Relaxed structures: Nb4Mo

Biaxial strain was applied to Nb4Mo in the (001) plane. Positive strain is tensile. The atoms and the rest of the lattice relaxed, so that the only stress is the imposed one.

Nb4Mo (I4/m), relaxed in AM05 (VASP):
{"group": "I4/m", "cell": {"a": 7.288, "c": 3.224}, "sites": [["Mo", "2a", 0, 0, 0], ["Nb", "8h", 0.0964, 0.706, 0.5]]}

Nb4Mo (I4/m), relaxed in OFR2 (VASP):
{"group": "I4/m", "cell": {"a": 7.294, "c": 3.223}, "sites": [["Mo", "2a", 0, 0, 0], ["Nb", "8h", 0.0963, 0.7059, 0.5]]}

Nb4Mo (I4/m), relaxed in HSE06 (our DFT code):
{"group": "I4/m", "cell": {"a": 7.335, "c": 3.217}, "sites": [["Mo", "2a", 0, 0, 0], ["Nb", "8h", 0.0944, 0.7081, 0.5]]}

Nb4Mo (I4/m), relaxed in HSEsol (our DFT code):
{"group": "I4/m", "cell": {"a": 7.279, "c": 3.197}, "sites": [["Mo", "2a", 0, 0, 0], ["Nb", "8h", 0.0949, 0.7075, 0.5]]}

Nb4Mo (I4/m), -1% biaxial strain in the (001) plane, relaxed in r2SCAN (our DFT code):
{"group": "I4/m", "cell": {"a": 7.272, "c": 3.277}, "sites": [["Mo", "2a", 0, 0, 0], ["Nb", "8h", 0.0959, 0.7061, 0.5]]}

Nb4Mo (I4/m), -1% biaxial strain in the (001) plane, relaxed in PBEsol (our DFT code):
{"group": "I4/m", "cell": {"a": 7.196, "c": 3.254}, "sites": [["Mo", "2a", 0, 0, 0], ["Nb", "8h", 0.097, 0.7051, 0.5]]}

Nb4Mo (I4/m), -1% biaxial strain in the (001) plane, relaxed in HSE06 (our DFT code):
{"group": "I4/m", "cell": {"a": 7.258, "c": 3.258}, "sites": [["Mo", "2a", 0, 0, 0], ["Nb", "8h", 0.0943, 0.7074, 0.5]]}

Nb4Mo (I4/m), -1% biaxial strain in the (001) plane, relaxed in HSEsol (our DFT code):
{"group": "I4/m", "cell": {"a": 7.204, "c": 3.237}, "sites": [["Mo", "2a", 0, 0, 0], ["Nb", "8h", 0.0948, 0.7069, 0.5]]}

Nb4Mo (I4/m), -0.5% biaxial strain in the (001) plane, relaxed in r2SCAN (our DFT code):
{"group": "I4/m", "cell": {"a": 7.309, "c": 3.259}, "sites": [["Mo", "2a", 0, 0, 0], ["Nb", "8h", 0.0958, 0.7064, 0.5]]}

Nb4Mo (I4/m), -0.5% biaxial strain in the (001) plane, relaxed in PBEsol (our DFT code):
{"group": "I4/m", "cell": {"a": 7.232, "c": 3.237}, "sites": [["Mo", "2a", 0, 0, 0], ["Nb", "8h", 0.0969, 0.7053, 0.5]]}

Nb4Mo (I4/m), -0.5% biaxial strain in the (001) plane, relaxed in HSE06 (our DFT code):
{"group": "I4/m", "cell": {"a": 7.295, "c": 3.241}, "sites": [["Mo", "2a", 0, 0, 0], ["Nb", "8h", 0.0942, 0.7077, 0.5]]}

Nb4Mo (I4/m), -0.5% biaxial strain in the (001) plane, relaxed in HSEsol (our DFT code):
{"group": "I4/m", "cell": {"a": 7.24, "c": 3.22}, "sites": [["Mo", "2a", 0, 0, 0], ["Nb", "8h", 0.0948, 0.7072, 0.5]]}

Nb4Mo (I4/m), +0.5% biaxial strain in the (001) plane, relaxed in r2SCAN (our DFT code):
{"group": "I4/m", "cell": {"a": 7.382, "c": 3.222}, "sites": [["Mo", "2a", 0, 0, 0], ["Nb", "8h", 0.0957, 0.7069, 0.5]]}

Nb4Mo (I4/m), +0.5% biaxial strain in the (001) plane, relaxed in PBEsol (our DFT code):
{"group": "I4/m", "cell": {"a": 7.305, "c": 3.201}, "sites": [["Mo", "2a", 0, 0, 0], ["Nb", "8h", 0.0968, 0.7058, 0.5]]}

Nb4Mo (I4/m), +0.5% biaxial strain in the (001) plane, relaxed in HSE06 (our DFT code):
{"group": "I4/m", "cell": {"a": 7.368, "c": 3.2}, "sites": [["Mo", "2a", 0, 0, 0], ["Nb", "8h", 0.0946, 0.7084, 0.5]]}

Nb4Mo (I4/m), +0.5% biaxial strain in the (001) plane, relaxed in HSEsol (our DFT code):
{"group": "I4/m", "cell": {"a": 7.313, "c": 3.181}, "sites": [["Mo", "2a", 0, 0, 0], ["Nb", "8h", 0.0951, 0.7078, 0.5]]}

Nb4Mo (I4/m), +1% biaxial strain in the (001) plane, relaxed in r2SCAN (our DFT code):
{"group": "I4/m", "cell": {"a": 7.419, "c": 3.207}, "sites": [["Mo", "2a", 0, 0, 0], ["Nb", "8h", 0.0956, 0.7071, 0.5]]}

Nb4Mo (I4/m), +1% biaxial strain in the (001) plane, relaxed in PBEsol (our DFT code):
{"group": "I4/m", "cell": {"a": 7.341, "c": 3.187}, "sites": [["Mo", "2a", 0, 0, 0], ["Nb", "8h", 0.0967, 0.706, 0.5]]}

Nb4Mo (I4/m), +1% biaxial strain in the (001) plane, relaxed in AM05 (VASP):
{"group": "I4/m", "cell": {"a": 7.361, "c": 3.192}, "sites": [["Mo", "2a", 0, 0, 0], ["Nb", "8h", 0.0963, 0.7065, 0.5]]}

Nb4Mo (I4/m), +1% biaxial strain in the (001) plane, relaxed in OFR2 (VASP):
{"group": "I4/m", "cell": {"a": 7.367, "c": 3.191}, "sites": [["Mo", "2a", 0, 0, 0], ["Nb", "8h", 0.0962, 0.7064, 0.5]]}

Nb4Mo (I4/m), +1% biaxial strain in the (001) plane, relaxed in HSE06 (our DFT code):
{"group": "I4/m", "cell": {"a": 7.405, "c": 3.185}, "sites": [["Mo", "2a", 0, 0, 0], ["Nb", "8h", 0.0945, 0.7088, 0.5]]}

Nb4Mo (I4/m), +1% biaxial strain in the (001) plane, relaxed in HSEsol (our DFT code):
{"group": "I4/m", "cell": {"a": 7.349, "c": 3.166}, "sites": [["Mo", "2a", 0, 0, 0], ["Nb", "8h", 0.095, 0.7082, 0.5]]}

Nb4Mo (I4/m), +1% biaxial strain in the (001) plane, other dimensions held, relaxed in r2SCAN (our DFT code):
{"group": "I4/m", "cell": {"a": 7.419, "c": 3.24}, "sites": [["Mo", "2a", 0, 0, 0], ["Nb", "8h", 0.0954, 0.7072, 0.5]]}

Nb4Mo (I4/m), +1% biaxial strain in the (001) plane, other dimensions held, relaxed in PBEsol (our DFT code):
{"group": "I4/m", "cell": {"a": 7.341, "c": 3.219}, "sites": [["Mo", "2a", 0, 0, 0], ["Nb", "8h", 0.0965, 0.7061, 0.5]]}

Nb4Mo (I4/m), +1% biaxial strain in the (001) plane, other dimensions held, relaxed in HSE06 (our DFT code):
{"group": "I4/m", "cell": {"a": 7.405, "c": 3.22}, "sites": [["Mo", "2a", 0, 0, 0], ["Nb", "8h", 0.0942, 0.7089, 0.5]]}

Nb4Mo (I4/m), +1% biaxial strain in the (001) plane, other dimensions held, relaxed in HSEsol (our DFT code):
{"group": "I4/m", "cell": {"a": 7.349, "c": 3.2}, "sites": [["Mo", "2a", 0, 0, 0], ["Nb", "8h", 0.0947, 0.7083, 0.5]]}
